Relaxed structures from a DFT study of N on O's site in amorphous In-Ga-Zn oxide (In:Ga:Zn = 1:1:2)

They can include metastable forms and reference structures, such as a clean host or a free molecule. Learned potentials proposed many of the starting structures, and made any amorphous part.

A periodic cell (Ga18In18NO89Zn36, charge +1), relaxed in r2SCAN:
162
Lattice="12.8336 0 0 0 12.8336 0 0 0 12.8336" pbc="T T T"
O 2.19 12.594 0.015
O 3.04 7.204 0.075
Zn 4.873 7.93 0.098
O 7.827 9.333 0.06
Zn 5.719 12.327 0.078
O 11.437 5.325 0.168
O 8.092 5.922 0.195
Zn 11.795 1.677 0.561
O 7.606 12.7 0.69
Ga 8.266 1.666 1.128
O 0.608 7.077 1.141
Zn 8.116 7.625 1.055
O 3.687 2.039 1.179
O 10.128 7.818 1.221
O 12.461 12.702 1.169
O 1.611 10.03 1.344
Zn 3.071 11.203 1.313
Ga 2.13 1.069 1.363
O 10.095 1.427 1.426
O 0.798 2.374 1.402
O 9.939 10.668 1.391
Zn 7.939 10.808 1.387
Ga 2.212 6.222 1.47
O 5.551 4.575 1.554
O 4.882 11.502 1.587
O 5.346 7.784 1.939
In 11.608 6.482 1.964
Zn 4.098 3.522 2.276
In 10.734 12.417 2.258
O 2.552 4.758 2.647
Zn 10.402 9.183 2.582
O 7.772 2.175 2.817
Zn 0.755 3.627 2.841
In 6.247 6.027 2.842
O 7.928 7.183 2.923
Zn 1.086 8.825 2.864
O 2.453 12.829 2.862
O 2.539 7.451 3.029
O 7.115 10.451 3.097
O 12.036 8.4 3.224
O 12.22 5 3.299
Ga 5.396 11.028 3.288
Ga 4.243 8.138 3.35
Zn 0.9 11.927 3.504
O 9.176 12.437 3.641
O 12.052 12.668 3.907
Zn 6.461 2.907 3.975
O 4.12 9.854 3.957
Zn 3.808 0.717 4.068
O 4.519 2.591 4.186
O 9.443 9.401 4.3
Ga 8.421 10.93 4.311
In 9.042 1.55 4.417
O 4.789 6.639 4.408
O 1.023 10.21 4.372
O 6.952 4.818 4.489
In 2.892 5.69 4.538
Ga 8.44 7.844 4.545
O 5.337 12.402 4.513
O 0.9 3.384 4.797
Zn 11.935 9.511 4.834
O 9.742 6.555 4.963
Ga 12.643 4.891 5.115
Ga 8.743 5.034 5.22
O 9.3 3.352 5.363
O 1.109 6.234 5.377
Zn 2.708 10.296 5.363
O 7.147 1.596 5.548
O 7.043 7.885 5.712
Ga 11.623 12.655 5.683
Ga 6.5 12.763 5.92
O 3.071 0.71 5.959
O 7.735 11.37 5.962
O 10.19 0.875 6.063
O 11.143 10.903 6.072
Zn 1.051 2.159 6.223
O 3.711 4.786 6.231
In 4.395 2.744 6.343
In 6.05 5.914 6.299
O 12.136 8.265 6.35
O 2.688 8.504 6.384
N 2.88 12.127 6.522
Zn 10.782 6.777 6.623
Ga 1.035 7.635 6.566
O 0.212 0.501 6.662
O 11.684 4.993 6.656
Zn 7.862 2.965 6.858
O 8.079 5.384 6.931
Zn 7.001 9.358 6.967
O 6.07 3.722 7.129
Zn 9.401 11.31 7.186
O 5.102 9.873 7.274
Zn 11.925 9.876 7.539
Ga 4.335 11.533 7.626
O 5.73 12.75 7.6
Ga 4.089 8.365 7.653
Ga 1.35 12.296 7.713
O 1.37 3.345 7.783
O 8.706 9.633 7.772
Zn 10.376 1.567 7.888
Zn 2.824 4.671 7.943
O 5.253 6.963 7.941
O 0.789 10.632 8.123
Zn 12.468 4.136 8.232
O 0.797 6.992 8.261
O 3.924 2.813 8.417
O 8.954 2.882 8.454
O 10.083 6.795 8.468
O 10.24 12.456 8.457
In 8.909 5.049 8.824
O 11.728 2.393 9.012
Zn 2.237 2.338 9.24
O 1.611 0.446 9.288
In 5.686 3.539 9.272
O 3.265 8.502 9.31
O 11.515 9.209 9.299
In 9.279 8.71 9.486
O 4.036 11.627 9.468
O 2.962 5.57 9.632
Ga 2.048 7.167 9.57
In 11.849 7.118 9.675
O 6.714 1.801 9.789
O 7.017 5.061 9.814
Zn 6.124 6.851 9.823
In 5.79 12.822 9.822
O 12.371 5.092 10.023
Zn 0.259 10.293 9.981
Zn 12.72 1.101 10.099
O 7.23 8.456 10.054
Ga 10.492 12.067 10.196
Zn 3.604 10.006 10.536
In 8.549 2.38 10.598
Zn 11.355 3.555 10.681
O 9.576 4.28 10.743
O 12.271 12.091 10.722
Zn 2.795 0.096 10.934
O 0.826 7.319 10.963
O 9.561 10.629 10.962
O 9.59 0.638 11.091
O 2.478 2.187 11.146
O 10.168 7.558 11.104
O 6.78 11.463 11.082
O 1.782 10.25 11.234
O 4.971 3.79 11.38
Ga 6.714 9.605 11.38
O 4.699 0.428 11.595
In 3.606 5.433 11.606
O 12.406 2.306 11.703
O 5.426 6.475 11.672
Zn 8.436 12.126 11.832
O 4.938 9.521 11.853
Zn 0.179 5.659 11.98
Zn 9.775 5.79 12.122
Zn 4.22 2.214 12.156
Zn 1.262 3.061 12.353
O 12.276 9.611 12.371
In 6.624 4.658 12.457
In 10.267 9.242 12.452
O 7.711 2.733 12.555
In 1.311 8.582 12.592
In 0.395 11.431 12.627
O 1.887 4.857 12.687

A periodic cell (Ga18In18NO89Zn36, charge +1), relaxed in HSE06:
162
Lattice="12.8336 0 0 0 12.8336 0 0 0 12.8336" pbc="T T T"
O 2.181 12.6 0.021
O 3.029 7.201 0.061
Zn 4.863 7.919 0.091
O 7.831 9.333 0.062
Zn 5.724 12.344 0.1
O 11.436 5.344 0.167
O 8.081 5.912 0.175
Zn 11.809 1.67 0.553
O 7.611 12.699 0.689
Zn 8.13 7.608 1.048
Ga 8.272 1.663 1.134
O 0.613 7.079 1.129
O 3.68 2.056 1.17
O 10.134 7.825 1.219
O 12.45 12.693 1.159
O 1.62 10.025 1.329
Zn 3.066 11.22 1.308
Ga 2.138 1.075 1.368
O 10.097 1.416 1.405
O 0.806 2.373 1.398
O 9.946 10.674 1.395
Zn 7.947 10.801 1.392
Ga 2.214 6.231 1.462
O 5.575 4.562 1.601
O 4.88 11.502 1.596
In 11.617 6.497 1.947
O 5.332 7.763 1.936
Zn 4.088 3.525 2.285
In 10.731 12.424 2.252
O 2.549 4.775 2.648
Zn 10.403 9.185 2.583
O 7.785 2.159 2.825
Zn 0.733 3.635 2.833
O 2.456 0.011 2.868
In 6.238 6.038 2.865
O 7.913 7.187 2.921
Zn 1.092 8.842 2.856
O 2.543 7.457 3.02
O 7.118 10.463 3.1
O 12.043 8.417 3.214
O 12.208 5.025 3.284
Ga 4.244 8.139 3.346
Ga 5.401 11.029 3.292
Zn 0.905 11.94 3.513
O 9.186 12.441 3.644
O 12.038 12.633 3.902
Zn 6.48 2.915 3.977
O 4.136 9.848 3.959
Zn 3.818 0.704 4.099
O 4.534 2.585 4.2
O 9.43 9.403 4.29
Ga 8.424 10.937 4.308
In 9.032 1.535 4.434
O 4.784 6.646 4.412
O 1.044 10.218 4.37
O 6.956 4.835 4.497
In 2.889 5.718 4.528
Ga 8.442 7.845 4.535
O 5.354 12.392 4.523
O 0.837 3.371 4.784
Zn 11.969 9.51 4.84
O 9.735 6.558 4.963
Ga 12.632 4.902 5.096
Ga 8.754 5.034 5.207
O 9.286 3.349 5.335
O 1.105 6.236 5.362
Zn 2.722 10.285 5.375
O 7.15 1.588 5.562
O 7.062 7.876 5.72
Ga 11.618 12.646 5.679
Ga 6.504 12.757 5.936
O 3.101 0.667 5.98
O 7.748 11.374 5.959
O 10.209 0.888 6.057
O 11.144 10.897 6.079
Zn 0.991 2.182 6.236
O 3.652 4.78 6.21
In 4.395 2.796 6.325
In 6.098 5.934 6.315
O 12.147 8.262 6.352
O 2.684 8.488 6.395
N 2.905 12.125 6.536
O 0.227 0.482 6.631
O 11.687 5.001 6.642
Zn 10.776 6.775 6.631
Ga 1.035 7.617 6.569
Zn 7.857 2.988 6.848
O 8.106 5.366 6.926
Zn 6.998 9.349 6.979
O 6.06 3.756 7.116
Zn 9.402 11.293 7.193
O 5.095 9.862 7.29
Zn 11.943 9.868 7.54
Ga 4.346 11.526 7.645
O 5.758 12.716 7.622
Ga 4.085 8.354 7.656
Ga 1.361 12.295 7.701
O 1.36 3.343 7.79
O 8.694 9.63 7.801
Zn 10.353 1.559 7.899
Zn 2.805 4.676 7.94
O 5.257 6.961 7.931
O 0.785 10.646 8.132
Zn 12.464 4.149 8.232
O 0.792 6.981 8.261
O 3.936 2.84 8.393
O 8.93 2.879 8.458
O 10.075 6.783 8.482
O 10.234 12.448 8.461
In 8.908 5.037 8.826
O 11.722 2.396 9.001
Zn 2.265 2.316 9.216
O 1.605 0.448 9.276
In 5.691 3.541 9.263
O 3.256 8.492 9.306
O 11.511 9.199 9.297
In 9.281 8.704 9.495
O 4.042 11.632 9.482
O 2.952 5.579 9.634
Ga 2.034 7.169 9.572
In 11.838 7.123 9.68
O 6.692 1.805 9.8
O 7.012 5.061 9.77
Zn 6.139 6.846 9.841
In 5.797 12.813 9.835
O 12.353 5.106 10.023
Zn 0.251 10.308 9.984
Zn 12.716 1.104 10.094
O 7.244 8.45 10.071
Ga 10.484 12.072 10.2
Zn 3.602 9.995 10.534
In 8.523 2.383 10.603
Zn 11.354 3.552 10.664
O 9.566 4.26 10.735
O 12.259 12.097 10.73
Zn 2.799 0.1 10.937
O 0.814 7.332 10.959
O 9.573 10.633 10.976
O 9.563 0.645 11.067
O 2.489 2.179 11.132
O 10.17 7.572 11.107
O 6.787 11.458 11.072
O 1.777 10.249 11.241
O 4.98 3.798 11.383
Ga 6.723 9.606 11.385
O 4.71 0.425 11.601
In 3.604 5.43 11.592
O 12.41 2.314 11.696
O 5.42 6.451 11.683
O 4.949 9.505 11.84
Zn 8.436 12.124 11.831
Zn 0.183 5.668 11.978
Zn 4.223 2.212 12.145
Zn 9.771 5.778 12.114
Zn 1.274 3.052 12.344
O 12.276 9.62 12.382
In 6.606 4.643 12.505
In 10.274 9.246 12.454
O 7.703 2.732 12.566
In 1.302 8.586 12.588
In 0.395 11.43 12.63
O 1.893 4.856 12.669

A periodic cell (Ga18In18NO89Zn36, net moment 1 μB), relaxed in r2SCAN:
162
Lattice="12.8336 0 0 0 12.8336 0 0 0 12.8336" pbc="T T T"
O 2.2 12.607 0.022
O 3.032 7.207 0.068
Zn 4.875 7.921 0.074
O 7.819 9.357 0.064
Zn 5.715 12.371 0.094
O 11.446 5.357 0.16
O 8.095 5.925 0.199
Zn 11.798 1.677 0.528
O 7.601 12.716 0.697
Zn 8.098 7.642 1.042
Ga 8.289 1.674 1.125
O 3.638 2.095 1.139
O 12.45 12.717 1.137
O 0.618 7.133 1.208
O 10.113 7.838 1.216
O 1.598 10.049 1.344
Zn 3.065 11.214 1.303
Ga 2.124 1.081 1.388
O 10.111 1.414 1.405
O 0.781 2.382 1.391
O 9.919 10.676 1.392
Zn 7.916 10.823 1.407
O 5.534 4.616 1.488
Ga 2.204 6.215 1.461
O 4.867 11.532 1.589
O 5.414 7.787 1.885
In 11.588 6.5 1.96
Zn 4.106 3.546 2.277
In 10.756 12.41 2.26
Zn 10.365 9.192 2.596
O 2.521 4.781 2.654
O 7.836 2.193 2.819
Zn 0.722 3.635 2.837
In 6.282 6.001 2.809
Zn 1.061 8.777 2.828
O 2.461 0.035 2.902
O 7.938 7.197 2.912
O 2.588 7.471 3.011
O 7.064 10.536 3.114
O 11.995 8.404 3.226
O 12.142 4.999 3.27
Ga 4.312 8.139 3.288
Ga 5.339 11.114 3.318
Zn 0.984 11.861 3.558
O 9.192 12.436 3.64
Zn 6.504 2.919 3.945
O 4.149 9.829 3.943
O 12.089 12.537 3.895
O 4.605 2.747 4.054
Zn 3.705 0.876 4.207
O 4.837 6.64 4.344
O 9.392 9.413 4.298
Ga 8.393 10.954 4.322
In 9.056 1.532 4.441
O 1.045 10.113 4.358
O 7.008 4.835 4.473
In 2.89 5.784 4.524
Ga 8.432 7.835 4.544
O 5.223 12.458 4.571
O 0.744 3.343 4.762
Zn 11.957 9.509 4.839
O 9.748 6.562 4.963
Ga 12.566 4.858 5.09
Ga 8.773 5.028 5.232
O 1.044 6.204 5.319
O 9.313 3.339 5.382
Zn 2.726 10.036 5.362
O 7.166 1.568 5.561
O 7.05 7.855 5.727
Ga 11.683 12.633 5.678
O 3.03 1.398 5.942
Ga 6.439 12.77 5.947
O 10.248 0.859 6.048
O 7.713 11.396 5.971
O 11.142 10.889 6.074
Zn 1.233 2.156 6.176
In 4.349 2.916 6.287
O 3.724 4.966 6.253
In 6.061 5.905 6.28
O 2.74 8.257 6.375
O 12.138 8.255 6.357
O 0.302 0.455 6.601
Zn 10.764 6.794 6.634
Ga 1.007 7.541 6.571
O 11.642 5.009 6.657
N 2.825 11.483 6.668
Zn 7.855 2.957 6.854
O 8.1 5.379 6.938
Zn 7.048 9.297 7.015
O 6.076 3.749 7.093
Zn 9.4 11.33 7.162
O 5.188 9.718 7.388
Zn 11.893 9.852 7.551
O 5.686 12.644 7.627
Ga 4.111 8.244 7.69
Ga 4.362 11.347 7.71
Ga 1.388 12.239 7.676
O 1.367 3.401 7.778
O 8.76 9.624 7.752
Zn 10.391 1.565 7.865
Zn 2.818 4.719 7.969
O 5.294 6.871 7.999
Zn 12.468 4.129 8.2
O 0.687 10.645 8.198
O 0.755 6.969 8.282
O 8.963 2.874 8.445
O 3.918 2.988 8.452
O 10.063 6.802 8.478
O 10.204 12.47 8.463
In 8.932 5.035 8.82
O 11.742 2.375 8.992
O 1.662 0.431 9.236
Zn 2.261 2.336 9.181
In 5.697 3.576 9.26
O 3.232 8.502 9.304
O 11.478 9.188 9.315
In 9.282 8.729 9.499
O 4.059 11.595 9.537
Ga 2.003 7.186 9.591
O 2.925 5.611 9.668
In 11.815 7.103 9.691
O 6.71 1.813 9.751
Zn 6.164 6.844 9.837
In 5.788 12.83 9.82
O 7.059 5.045 9.851
O 12.35 5.081 10.018
Zn 0.203 10.277 10.033
Zn 12.777 1.097 10.061
O 7.238 8.477 10.059
Ga 10.493 12.098 10.199
In 8.537 2.382 10.587
Zn 11.357 3.517 10.648
Zn 3.589 9.98 10.558
O 9.592 4.268 10.744
O 12.27 12.115 10.726
Zn 2.808 0.101 10.922
O 0.782 7.325 10.982
O 9.568 10.651 10.967
O 9.583 0.654 11.102
O 2.464 2.173 11.11
O 10.146 7.562 11.121
O 6.787 11.479 11.084
O 1.774 10.237 11.25
O 4.973 3.804 11.374
Ga 6.71 9.628 11.382
O 4.712 0.457 11.595
In 3.609 5.437 11.61
O 12.426 2.3 11.676
O 5.431 6.482 11.653
Zn 8.44 12.133 11.847
Zn 0.171 5.611 11.933
O 4.939 9.524 11.858
Zn 4.197 2.236 12.135
Zn 9.775 5.787 12.121
O 12.267 9.632 12.341
Zn 1.284 3.045 12.354
In 6.632 4.665 12.433
In 10.257 9.259 12.459
O 7.716 2.735 12.551
In 1.294 8.584 12.602
In 0.408 11.444 12.627
O 1.871 4.865 12.682

A periodic cell (Ga18In18NO89Zn36, net moment 1 μB), relaxed in HSE06:
162
Lattice="12.8336 0 0 0 12.8336 0 0 0 12.8336" pbc="T T T"
O 2.19 12.615 0.028
O 3.022 7.205 0.055
Zn 4.866 7.913 0.065
O 7.821 9.357 0.065
Zn 5.714 12.397 0.125
O 11.448 5.372 0.162
O 8.089 5.918 0.173
Zn 11.814 1.668 0.527
O 7.602 12.716 0.693
Zn 8.115 7.624 1.031
Ga 8.296 1.673 1.127
O 3.635 2.109 1.131
O 12.441 12.704 1.135
O 0.62 7.136 1.192
O 10.122 7.842 1.213
O 1.601 10.046 1.329
Zn 3.053 11.236 1.312
Ga 2.134 1.089 1.391
O 10.112 1.401 1.384
O 0.79 2.38 1.387
O 9.925 10.678 1.399
Zn 7.922 10.817 1.411
O 5.565 4.61 1.527
Ga 2.206 6.227 1.455
O 4.859 11.541 1.606
In 11.601 6.513 1.947
O 5.395 7.776 1.882
Zn 4.108 3.549 2.282
In 10.749 12.415 2.255
Zn 10.359 9.189 2.601
O 2.526 4.798 2.651
O 7.85 2.178 2.824
Zn 0.713 3.645 2.827
In 6.27 6.02 2.829
Zn 1.061 8.796 2.82
O 2.46 0.05 2.906
O 7.922 7.204 2.909
O 2.582 7.479 3.004
O 7.064 10.556 3.118
O 11.999 8.417 3.218
O 12.145 5.024 3.261
Ga 4.303 8.144 3.279
Ga 5.34 11.117 3.327
Zn 0.976 11.886 3.566
O 9.201 12.439 3.644
Zn 6.525 2.933 3.941
O 4.157 9.826 3.941
O 12.068 12.517 3.892
O 4.625 2.748 4.051
Zn 3.726 0.883 4.218
O 4.825 6.653 4.341
O 9.373 9.412 4.291
Ga 8.395 10.961 4.32
O 1.058 10.129 4.352
In 9.048 1.519 4.457
O 7.002 4.855 4.48
In 2.893 5.799 4.515
Ga 8.426 7.833 4.538
O 5.226 12.447 4.591
O 0.71 3.329 4.746
Zn 11.986 9.509 4.844
O 9.732 6.564 4.969
Ga 12.569 4.857 5.077
Ga 8.768 5.029 5.228
O 1.057 6.19 5.321
O 9.29 3.339 5.357
Zn 2.73 10.023 5.362
O 7.17 1.556 5.57
O 7.056 7.835 5.732
Ga 11.677 12.627 5.676
O 3.045 1.429 5.941
O 10.267 0.877 6.043
O 7.726 11.403 5.968
Ga 6.444 12.763 5.962
O 11.144 10.886 6.081
Zn 1.236 2.157 6.164
O 3.713 4.971 6.237
In 4.346 2.944 6.275
In 6.078 5.903 6.297
O 12.151 8.248 6.353
O 2.731 8.251 6.388
O 0.322 0.433 6.568
O 11.651 5.01 6.642
Zn 10.763 6.785 6.637
Ga 1.007 7.521 6.573
N 2.832 11.468 6.692
Zn 7.851 2.968 6.846
O 8.107 5.36 6.939
Zn 7.041 9.266 7.031
O 6.066 3.755 7.085
Zn 9.399 11.307 7.172
O 5.183 9.71 7.404
Zn 11.91 9.841 7.551
O 5.7 12.627 7.643
Ga 4.105 8.238 7.693
Ga 4.375 11.339 7.731
Ga 1.38 12.237 7.68
O 1.371 3.4 7.772
O 8.744 9.614 7.779
Zn 10.374 1.556 7.877
Zn 2.817 4.721 7.966
O 5.296 6.875 7.992
Zn 12.475 4.129 8.193
O 0.678 10.656 8.217
O 0.749 6.967 8.284
O 3.929 3.016 8.448
O 8.942 2.867 8.451
O 10.058 6.781 8.489
O 10.198 12.459 8.467
In 8.925 5.021 8.82
O 11.742 2.375 8.983
O 1.654 0.438 9.229
Zn 2.284 2.323 9.159
In 5.703 3.57 9.258
O 3.221 8.498 9.299
O 11.47 9.171 9.31
In 9.286 8.716 9.506
O 4.063 11.601 9.548
Ga 1.99 7.191 9.592
O 2.921 5.626 9.667
In 11.807 7.101 9.692
O 6.693 1.811 9.768
O 7.053 5.039 9.818
Zn 6.174 6.837 9.849
In 5.794 12.821 9.833
O 12.342 5.092 10.018
Zn 0.185 10.284 10.045
Zn 12.77 1.099 10.065
O 7.253 8.465 10.073
Ga 10.484 12.1 10.202
In 8.517 2.385 10.593
Zn 11.359 3.517 10.63
Zn 3.586 9.974 10.558
O 9.584 4.249 10.734
O 12.257 12.121 10.738
Zn 2.81 0.108 10.926
O 0.771 7.339 10.977
O 9.579 10.651 10.981
O 9.558 0.658 11.079
O 2.472 2.167 11.099
O 10.152 7.571 11.123
O 6.799 11.47 11.062
O 1.771 10.238 11.258
O 4.979 3.813 11.383
Ga 6.721 9.628 11.381
O 4.722 0.453 11.602
In 3.606 5.436 11.595
O 12.428 2.309 11.675
O 5.424 6.461 11.661
O 4.952 9.509 11.842
Zn 8.436 12.13 11.842
Zn 0.175 5.624 11.933
Zn 4.199 2.236 12.124
Zn 9.776 5.774 12.113
Zn 1.293 3.04 12.345
O 12.267 9.642 12.34
In 6.617 4.655 12.472
In 10.265 9.261 12.461
O 7.712 2.736 12.56
In 1.287 8.589 12.595
In 0.408 11.443 12.632
O 1.878 4.866 12.665

A periodic cell (Ga18In18NO89Zn36, charge -1), relaxed in r2SCAN:
162
Lattice="12.8336 0 0 0 12.8336 0 0 0 12.8336" pbc="T T T"
O 7.812 9.36 0.046
O 11.47 5.348 0.144
O 3.04 7.183 0.064
Zn 4.879 7.917 0.061
Zn 5.708 12.343 0.072
O 2.235 12.607 0.083
O 8.121 5.929 0.168
Zn 11.854 1.625 0.537
O 7.602 12.714 0.683
Zn 8.107 7.643 1.009
Ga 8.303 1.672 1.111
O 3.704 2.075 1.167
O 0.629 7.132 1.204
O 10.124 7.835 1.186
O 12.434 12.657 1.16
O 10.127 1.409 1.378
O 0.849 2.309 1.433
O 5.537 4.677 1.427
O 1.591 10.023 1.364
O 9.901 10.661 1.382
Zn 7.892 10.809 1.399
Zn 3.071 11.186 1.391
Ga 2.23 1.033 1.52
Ga 2.206 6.197 1.463
O 4.9 11.48 1.568
In 11.592 6.495 1.941
O 5.412 7.803 1.872
In 10.715 12.399 2.249
Zn 4.132 3.56 2.27
O 2.48 4.756 2.641
Zn 10.363 9.178 2.579
O 7.871 2.224 2.808
Zn 0.708 3.605 2.849
In 6.288 6.018 2.805
Zn 1.059 8.707 2.838
O 7.942 7.248 2.885
O 2.611 7.437 3.006
O 2.463 12.688 2.966
O 7.075 10.52 3.121
O 12.115 4.992 3.247
O 11.976 8.364 3.216
Ga 4.315 8.156 3.284
Ga 5.351 11.117 3.317
Zn 0.89 11.726 3.441
O 9.147 12.461 3.614
Zn 6.574 3.052 3.879
O 4.125 9.847 3.92
O 12.043 12.452 3.886
O 4.759 3.442 4.093
O 4.877 6.678 4.347
O 9.424 9.431 4.294
Ga 8.402 10.959 4.319
O 1.013 10.03 4.36
In 9.068 1.543 4.451
O 7.15 4.955 4.467
In 2.968 5.721 4.505
Ga 8.46 7.844 4.523
O 5.267 12.444 4.585
O 0.578 3.277 4.756
Zn 11.932 9.464 4.842
Zn 3.335 0.036 4.93
O 9.808 6.608 4.958
Ga 12.536 4.859 5.071
Ga 8.872 5.057 5.249
O 1.077 6.143 5.281
O 9.361 3.348 5.385
Zn 2.665 9.988 5.423
O 7.181 1.604 5.552
O 7.103 7.878 5.729
Ga 11.712 12.608 5.682
O 2.99 1.683 5.766
Ga 6.485 12.791 5.943
O 10.274 0.843 6.04
O 7.762 11.418 5.974
O 11.165 10.867 6.098
Zn 1.182 2.188 6.197
In 4.405 3.036 6.166
O 3.723 5.073 6.326
In 6.127 5.942 6.265
O 2.752 8.205 6.375
O 12.181 8.227 6.363
N 2.901 11.628 6.45
O 0.331 0.43 6.594
Ga 1.035 7.461 6.551
O 11.642 5.027 6.662
Zn 10.778 6.816 6.66
Zn 7.875 2.993 6.84
O 8.177 5.396 6.951
Zn 7.052 9.309 7.028
O 6.112 3.814 7.084
Zn 9.436 11.318 7.168
O 5.187 9.717 7.352
Zn 11.968 9.835 7.549
Ga 4.332 11.355 7.594
Ga 1.482 12.177 7.602
O 5.712 12.632 7.603
Ga 4.134 8.23 7.672
O 1.355 3.393 7.811
O 8.766 9.627 7.762
Zn 10.402 1.556 7.859
Zn 2.812 4.692 7.982
O 5.367 6.904 7.993
Zn 12.464 4.135 8.207
O 0.739 10.632 8.211
O 0.779 6.921 8.278
O 8.971 2.864 8.44
O 3.945 2.969 8.391
O 10.085 6.805 8.5
O 10.22 12.472 8.472
In 8.959 5.027 8.838
O 11.747 2.364 8.999
Zn 2.32 2.283 9.146
O 1.697 0.397 9.201
In 5.699 3.563 9.237
O 3.251 8.479 9.287
O 11.506 9.184 9.313
O 4.055 11.572 9.448
In 9.31 8.727 9.497
Ga 2.03 7.162 9.582
O 6.703 1.794 9.745
O 2.954 5.59 9.682
In 11.845 7.106 9.699
Zn 6.182 6.834 9.829
In 5.774 12.801 9.77
O 7.075 5.018 9.864
Zn 12.823 1.088 10.024
O 12.345 5.071 10.026
Zn 0.226 10.3 10.034
O 7.27 8.46 10.056
Ga 10.518 12.11 10.208
Zn 3.604 9.986 10.505
In 8.531 2.372 10.574
Zn 11.381 3.488 10.672
O 9.614 4.244 10.748
O 12.295 12.126 10.739
Zn 2.801 0.081 10.934
O 0.811 7.311 10.977
O 9.59 10.657 10.966
O 9.586 0.653 11.105
O 2.489 2.143 11.097
O 10.174 7.565 11.122
O 6.791 11.469 11.053
O 1.807 10.248 11.255
O 4.981 3.779 11.366
Ga 6.714 9.619 11.359
O 4.711 0.421 11.566
In 3.627 5.413 11.624
O 5.441 6.478 11.635
O 12.467 2.275 11.688
O 4.942 9.504 11.815
Zn 8.434 12.126 11.829
Zn 0.202 5.575 11.918
Zn 4.217 2.204 12.137
Zn 9.804 5.785 12.107
O 12.294 9.636 12.323
Zn 1.339 2.977 12.395
In 6.649 4.673 12.402
In 10.283 9.268 12.45
O 7.722 2.732 12.541
In 1.316 8.577 12.595
In 0.456 11.442 12.638
O 1.882 4.828 12.681

A periodic cell (Ga18In18NO89Zn36, charge -1), relaxed in HSE06:
162
Lattice="12.8336 0 0 0 12.8336 0 0 0 12.8336" pbc="T T T"
O 3.029 7.18 0.049
O 7.813 9.36 0.047
O 11.47 5.359 0.147
O 8.114 5.923 0.139
Zn 4.869 7.908 0.05
Zn 5.708 12.375 0.107
O 2.225 12.612 0.082
Zn 11.867 1.617 0.535
O 7.604 12.714 0.679
Zn 8.122 7.626 1
Ga 8.311 1.671 1.113
O 3.695 2.085 1.163
O 0.631 7.128 1.185
O 10.132 7.835 1.183
O 12.426 12.645 1.153
O 1.6 10.016 1.345
O 10.129 1.394 1.358
O 0.852 2.31 1.43
O 9.907 10.662 1.388
Zn 7.899 10.803 1.402
Zn 3.059 11.21 1.403
Ga 2.23 1.039 1.517
O 5.574 4.665 1.467
Ga 2.211 6.209 1.456
O 4.894 11.49 1.584
In 11.604 6.504 1.929
O 5.392 7.792 1.868
In 10.711 12.401 2.242
Zn 4.137 3.561 2.28
O 2.492 4.777 2.639
Zn 10.356 9.172 2.582
O 7.888 2.208 2.812
Zn 0.71 3.619 2.84
In 6.274 6.038 2.824
Zn 1.059 8.729 2.827
O 7.926 7.255 2.882
O 2.603 7.447 2.997
O 2.456 12.698 2.962
O 7.076 10.539 3.124
O 12.122 5.013 3.239
O 11.981 8.373 3.205
Ga 4.305 8.161 3.275
Ga 5.353 11.12 3.326
Zn 0.884 11.75 3.455
O 9.161 12.46 3.62
Zn 6.598 3.065 3.872
O 4.133 9.845 3.918
O 12.023 12.439 3.882
O 4.776 3.398 4.092
O 4.86 6.688 4.341
O 9.406 9.426 4.286
Ga 8.406 10.963 4.317
O 1.023 10.044 4.356
In 9.059 1.527 4.466
O 7.137 4.974 4.474
In 2.96 5.747 4.499
Ga 8.451 7.841 4.519
O 5.277 12.43 4.608
O 0.577 3.283 4.742
Zn 11.957 9.462 4.844
Zn 3.36 0.048 4.964
O 9.79 6.607 4.964
Ga 12.545 4.863 5.059
Ga 8.862 5.058 5.246
O 1.081 6.149 5.281
O 9.331 3.348 5.358
Zn 2.672 9.991 5.427
O 7.194 1.58 5.57
O 7.104 7.864 5.733
Ga 11.704 12.606 5.678
O 3.007 1.691 5.798
O 10.289 0.861 6.036
O 7.773 11.412 5.973
Ga 6.494 12.777 5.964
O 11.164 10.866 6.1
Zn 1.187 2.193 6.184
In 4.402 3.063 6.153
O 3.708 5.075 6.305
In 6.145 5.942 6.283
O 2.743 8.208 6.388
O 12.185 8.223 6.361
N 2.91 11.625 6.468
O 0.345 0.417 6.558
O 11.652 5.026 6.645
Ga 1.033 7.456 6.556
Zn 10.777 6.805 6.663
Zn 7.87 2.997 6.833
O 8.182 5.382 6.953
Zn 7.047 9.292 7.037
O 6.104 3.819 7.077
Zn 9.436 11.296 7.178
O 5.181 9.714 7.371
Zn 11.976 9.828 7.548
Ga 4.335 11.353 7.614
Ga 1.478 12.182 7.596
O 5.728 12.611 7.624
Ga 4.128 8.229 7.676
O 1.359 3.395 7.807
O 8.752 9.619 7.79
Zn 10.386 1.547 7.872
Zn 2.816 4.695 7.979
O 5.364 6.907 7.987
Zn 12.472 4.137 8.202
O 0.726 10.65 8.213
O 0.77 6.926 8.28
O 8.952 2.858 8.446
O 3.956 3 8.393
O 10.081 6.785 8.511
O 10.217 12.46 8.476
In 8.951 5.013 8.838
O 11.747 2.366 8.991
Zn 2.341 2.274 9.125
O 1.689 0.405 9.189
In 5.708 3.556 9.235
O 3.239 8.476 9.283
O 11.502 9.172 9.309
In 9.313 8.714 9.504
O 4.054 11.583 9.464
Ga 2.016 7.168 9.582
O 2.945 5.605 9.68
In 11.837 7.105 9.701
O 6.69 1.792 9.759
O 7.069 5.013 9.833
Zn 6.19 6.827 9.838
In 5.782 12.791 9.784
Zn 12.819 1.088 10.025
O 12.337 5.082 10.025
Zn 0.218 10.312 10.034
O 7.285 8.447 10.072
Ga 10.51 12.11 10.212
Zn 3.602 9.98 10.506
In 8.514 2.374 10.58
Zn 11.384 3.487 10.654
O 9.607 4.227 10.736
O 12.284 12.128 10.747
Zn 2.809 0.087 10.932
O 0.8 7.323 10.973
O 9.601 10.655 10.98
O 6.804 11.458 11.03
O 9.562 0.655 11.081
O 2.497 2.135 11.086
O 10.181 7.575 11.123
O 1.799 10.244 11.258
O 4.987 3.787 11.375
Ga 6.725 9.618 11.358
O 4.725 0.42 11.573
In 3.622 5.41 11.606
O 5.433 6.456 11.642
O 12.467 2.281 11.685
O 4.955 9.488 11.799
Zn 8.43 12.122 11.824
Zn 0.205 5.588 11.92
Zn 4.216 2.204 12.13
Zn 9.804 5.772 12.099
O 12.294 9.643 12.336
Zn 1.344 2.972 12.385
In 6.635 4.664 12.437
O 7.721 2.733 12.548
In 10.292 9.269 12.453
In 1.308 8.58 12.589
In 0.458 11.437 12.642
O 1.89 4.826 12.664
